Relaxed structures from a DFT study of CH3O adsorbed on Si-terminated tetragonal WSi2(112)

They can include metastable forms and reference structures, such as a clean host or a free molecule. Learned potentials proposed many of the starting structures, and made any amorphous part.

A slab (CH3OSi60W24), relaxed in rev-vdW-DF2 with the first 48 atoms held:
89
Lattice="12.8777 0 0 -3.2607 9.6582 0 0 0 25" pbc="T T F"
Si 3.079 3.092 6
Si 9.518 3.092 6
Si -0.154 6.311 6
Si 6.285 6.311 6
Si 3.051 9.531 6
Si 9.49 9.531 6
Si 5.51 2.3 6.67
Si 11.949 2.3 6.67
Si 2.276 5.519 6.67
Si 8.715 5.519 6.67
Si -0.957 8.739 6.67
Si 5.482 8.739 6.67
W 1.479 1.485 7.322
W 7.918 1.485 7.322
W 4.685 4.705 7.322
W 11.124 4.705 7.322
W 1.451 7.924 7.322
W 7.89 7.924 7.322
Si 3.887 0.671 7.973
Si 10.326 0.671 7.973
Si 0.654 3.89 7.973
Si 7.093 3.89 7.973
Si 3.86 7.109 7.973
Si 10.299 7.109 7.973
Si 3.085 3.098 8.643
Si 9.524 3.098 8.643
Si -0.148 6.317 8.643
Si 6.29 6.317 8.643
Si 3.057 9.537 8.643
Si 9.496 9.537 8.643
W 5.493 2.283 9.294
W 11.932 2.283 9.294
W 2.26 5.503 9.294
W 8.699 5.503 9.294
W -0.973 8.722 9.294
W 5.465 8.722 9.294
Si 1.462 1.468 9.946
Si 7.901 1.468 9.946
Si 4.668 4.688 9.946
Si 11.107 4.688 9.946
Si 1.435 7.907 9.946
Si 7.874 7.907 9.946
Si 3.893 0.676 10.616
Si 10.332 0.676 10.616
Si 0.66 3.896 10.616
Si 7.099 3.896 10.616
Si 3.866 7.115 10.616
Si 10.304 7.115 10.616
W 3.073 3.094 11.265
W 9.518 3.091 11.27
W -0.156 6.309 11.271
W 6.283 6.309 11.271
W 3.056 9.525 11.263
W 9.488 9.528 11.272
Si 5.512 2.301 11.873
Si 11.943 2.299 11.877
Si 2.27 5.52 11.875
Si 8.708 5.519 11.878
Si -0.958 8.737 11.868
Si 5.474 8.739 11.878
Si 1.468 1.45 12.772
Si 7.9 1.454 12.769
Si 4.665 4.674 12.759
Si 11.114 4.674 12.761
Si 1.431 7.899 12.793
Si 7.874 7.892 12.758
W 3.914 0.696 13.165
W 10.357 0.702 13.177
W 0.685 3.92 13.18
W 7.121 3.921 13.183
W 3.887 7.139 13.176
W 10.327 7.144 13.175
Si 3.081 3.045 13.882
Si 9.525 3.045 13.885
Si -0.158 6.286 13.876
Si 6.289 6.266 13.886
Si 3.053 9.492 13.881
Si 9.495 9.475 13.886
Si -0.707 2.193 14.375
Si 5.641 2.241 14.363
Si 8.933 5.433 14.369
Si 2.437 5.459 14.374
Si 5.681 8.649 14.379
Si -0.768 8.707 14.496
O -0.803 8.749 16.15
H -1.192 6.806 16.827
H -2.605 7.907 16.8
C -1.521 7.847 16.992
H -1.316 8.13 18.033

A slab (CH3OSi60W24), relaxed in rev-vdW-DF2 with the first 48 atoms held:
89
Lattice="12.8777 0 0 -3.2607 9.6582 0 0 0 25" pbc="T T F"
Si 3.079 3.092 6
Si 9.518 3.092 6
Si -0.154 6.311 6
Si 6.285 6.311 6
Si 3.051 9.531 6
Si 9.49 9.531 6
Si 5.51 2.3 6.67
Si 11.949 2.3 6.67
Si 2.276 5.519 6.67
Si 8.715 5.519 6.67
Si -0.957 8.739 6.67
Si 5.482 8.739 6.67
W 1.479 1.485 7.322
W 7.918 1.485 7.322
W 4.685 4.705 7.322
W 11.124 4.705 7.322
W 1.451 7.924 7.322
W 7.89 7.924 7.322
Si 3.887 0.671 7.973
Si 10.326 0.671 7.973
Si 0.654 3.89 7.973
Si 7.093 3.89 7.973
Si 3.86 7.109 7.973
Si 10.299 7.109 7.973
Si 3.085 3.098 8.643
Si 9.524 3.098 8.643
Si -0.148 6.317 8.643
Si 6.29 6.317 8.643
Si 3.057 9.537 8.643
Si 9.496 9.537 8.643
W 5.493 2.283 9.294
W 11.932 2.283 9.294
W 2.26 5.503 9.294
W 8.699 5.503 9.294
W -0.973 8.722 9.294
W 5.465 8.722 9.294
Si 1.462 1.468 9.946
Si 7.901 1.468 9.946
Si 4.668 4.688 9.946
Si 11.107 4.688 9.946
Si 1.435 7.907 9.946
Si 7.874 7.907 9.946
Si 3.893 0.676 10.616
Si 10.332 0.676 10.616
Si 0.66 3.896 10.616
Si 7.099 3.896 10.616
Si 3.866 7.115 10.616
Si 10.304 7.115 10.616
W 3.077 3.09 11.271
W 9.522 3.086 11.263
W -0.154 6.31 11.27
W 6.279 6.314 11.266
W 3.05 9.528 11.27
W 9.488 9.529 11.27
Si 5.508 2.301 11.867
Si 11.94 2.301 11.878
Si 2.271 5.518 11.878
Si 8.716 5.519 11.876
Si -0.965 8.739 11.877
Si 5.476 8.739 11.875
Si 1.462 1.453 12.758
Si 7.897 1.46 12.792
Si 4.674 4.666 12.775
Si 11.105 4.675 12.77
Si 1.441 7.893 12.761
Si 7.872 7.894 12.758
W 3.917 0.706 13.177
W 10.354 0.7 13.176
W 0.685 3.921 13.176
W 7.121 3.915 13.164
W 3.89 7.14 13.181
W 10.327 7.141 13.182
Si 3.082 3.033 13.887
Si 9.52 3.055 13.88
Si -0.146 6.265 13.885
Si 6.287 6.266 13.88
Si 3.049 9.502 13.877
Si 9.495 9.486 13.887
Si -0.73 2.211 14.378
Si 2.498 5.411 14.377
Si 8.842 5.465 14.367
Si -0.738 8.652 14.368
Si 5.642 8.681 14.375
Si 5.699 2.236 14.489
O 5.586 2.201 16.144
H 6.822 3.831 16.624
C 5.949 3.277 17.01
H 5.104 3.977 17.12
H 6.194 2.85 17.992

A slab (CH3OSi60W24), relaxed in rev-vdW-DF2 with the first 48 atoms held:
89
Lattice="12.8777 0 0 -3.2607 9.6582 0 0 0 25" pbc="T T F"
Si 3.079 3.092 6
Si 9.518 3.092 6
Si -0.154 6.311 6
Si 6.285 6.311 6
Si 3.051 9.531 6
Si 9.49 9.531 6
Si 5.51 2.3 6.67
Si 11.949 2.3 6.67
Si 2.276 5.519 6.67
Si 8.715 5.519 6.67
Si -0.957 8.739 6.67
Si 5.482 8.739 6.67
W 1.479 1.485 7.322
W 7.918 1.485 7.322
W 4.685 4.705 7.322
W 11.124 4.705 7.322
W 1.451 7.924 7.322
W 7.89 7.924 7.322
Si 3.887 0.671 7.973
Si 10.326 0.671 7.973
Si 0.654 3.89 7.973
Si 7.093 3.89 7.973
Si 3.86 7.109 7.973
Si 10.299 7.109 7.973
Si 3.085 3.098 8.643
Si 9.524 3.098 8.643
Si -0.148 6.317 8.643
Si 6.29 6.317 8.643
Si 3.057 9.537 8.643
Si 9.496 9.537 8.643
W 5.493 2.283 9.294
W 11.932 2.283 9.294
W 2.26 5.503 9.294
W 8.699 5.503 9.294
W -0.973 8.722 9.294
W 5.465 8.722 9.294
Si 1.462 1.468 9.946
Si 7.901 1.468 9.946
Si 4.668 4.688 9.946
Si 11.107 4.688 9.946
Si 1.435 7.907 9.946
Si 7.874 7.907 9.946
Si 3.893 0.676 10.616
Si 10.332 0.676 10.616
Si 0.66 3.896 10.616
Si 7.099 3.896 10.616
Si 3.866 7.115 10.616
Si 10.304 7.115 10.616
W 3.073 3.095 11.266
W 9.518 3.091 11.27
W -0.156 6.309 11.27
W 6.283 6.309 11.27
W 3.056 9.525 11.263
W 9.488 9.529 11.271
Si 5.511 2.3 11.876
Si 11.943 2.299 11.878
Si 2.27 5.52 11.875
Si 8.707 5.519 11.877
Si -0.958 8.74 11.867
Si 5.474 8.739 11.878
Si 1.468 1.447 12.774
Si 7.9 1.455 12.77
Si 4.666 4.675 12.758
Si 11.113 4.673 12.761
Si 1.431 7.899 12.793
Si 7.874 7.892 12.758
W 3.916 0.696 13.163
W 10.357 0.702 13.176
W 0.684 3.921 13.181
W 7.122 3.922 13.182
W 3.887 7.139 13.176
W 10.328 7.145 13.177
Si 3.082 3.046 13.88
Si 9.526 3.045 13.885
Si -0.157 6.283 13.877
Si 6.29 6.267 13.887
Si 3.054 9.494 13.88
Si 9.494 9.472 13.887
Si -0.707 2.191 14.377
Si 5.637 2.246 14.367
Si 8.934 5.433 14.368
Si 2.436 5.462 14.375
Si 5.681 8.65 14.378
Si -0.768 8.675 14.489
O -0.88 8.643 16.144
H 3.67 0.571 16.633
C 2.771 0.053 17.009
H 1.952 0.785 17.102
H -0.276 9.28 17.996

A slab (CH3OSi60W24), relaxed in rev-vdW-DF2 with the first 48 atoms held:
89
Lattice="12.8777 0 0 -3.2607 9.6582 0 0 0 25" pbc="T T F"
Si 3.079 3.092 6
Si 9.518 3.092 6
Si -0.154 6.311 6
Si 6.285 6.311 6
Si 3.051 9.531 6
Si 9.49 9.531 6
Si 5.51 2.3 6.67
Si 11.949 2.3 6.67
Si 2.276 5.519 6.67
Si 8.715 5.519 6.67
Si -0.957 8.739 6.67
Si 5.482 8.739 6.67
W 1.479 1.485 7.322
W 7.918 1.485 7.322
W 4.685 4.705 7.322
W 11.124 4.705 7.322
W 1.451 7.924 7.322
W 7.89 7.924 7.322
Si 3.887 0.671 7.973
Si 10.326 0.671 7.973
Si 0.654 3.89 7.973
Si 7.093 3.89 7.973
Si 3.86 7.109 7.973
Si 10.299 7.109 7.973
Si 3.085 3.098 8.643
Si 9.524 3.098 8.643
Si -0.148 6.317 8.643
Si 6.29 6.317 8.643
Si 3.057 9.537 8.643
Si 9.496 9.537 8.643
W 5.493 2.283 9.294
W 11.932 2.283 9.294
W 2.26 5.503 9.294
W 8.699 5.503 9.294
W -0.973 8.722 9.294
W 5.465 8.722 9.294
Si 1.462 1.468 9.946
Si 7.901 1.468 9.946
Si 4.668 4.688 9.946
Si 11.107 4.688 9.946
Si 1.435 7.907 9.946
Si 7.874 7.907 9.946
Si 3.893 0.676 10.616
Si 10.332 0.676 10.616
Si 0.66 3.896 10.616
Si 7.099 3.896 10.616
Si 3.866 7.115 10.616
Si 10.304 7.115 10.616
W 3.073 3.094 11.265
W 9.518 3.091 11.27
W -0.156 6.309 11.271
W 6.283 6.309 11.27
W 3.056 9.525 11.263
W 9.488 9.528 11.272
Si 5.511 2.301 11.873
Si 11.943 2.299 11.878
Si 2.27 5.52 11.875
Si 8.708 5.519 11.878
Si -0.958 8.736 11.868
Si 5.474 8.739 11.878
Si 1.468 1.45 12.772
Si 7.9 1.455 12.769
Si 4.665 4.674 12.76
Si 11.114 4.675 12.761
Si 1.431 7.899 12.795
Si 7.874 7.892 12.758
W 3.914 0.696 13.165
W 10.357 0.702 13.177
W 0.685 3.92 13.18
W 7.121 3.921 13.183
W 3.887 7.139 13.176
W 10.328 7.144 13.175
Si 3.08 3.046 13.882
Si 9.525 3.046 13.885
Si -0.158 6.287 13.878
Si 6.289 6.267 13.886
Si 3.053 9.493 13.88
Si 9.495 9.476 13.885
Si -0.711 2.196 14.376
Si 5.638 2.243 14.363
Si 8.931 5.434 14.369
Si 2.433 5.462 14.375
Si 5.678 8.651 14.379
Si -0.777 8.714 14.496
O -0.814 8.761 16.15
H -1.25 6.834 16.843
H -2.64 7.964 16.791
C -1.559 7.883 16.994
H -1.358 8.174 18.034
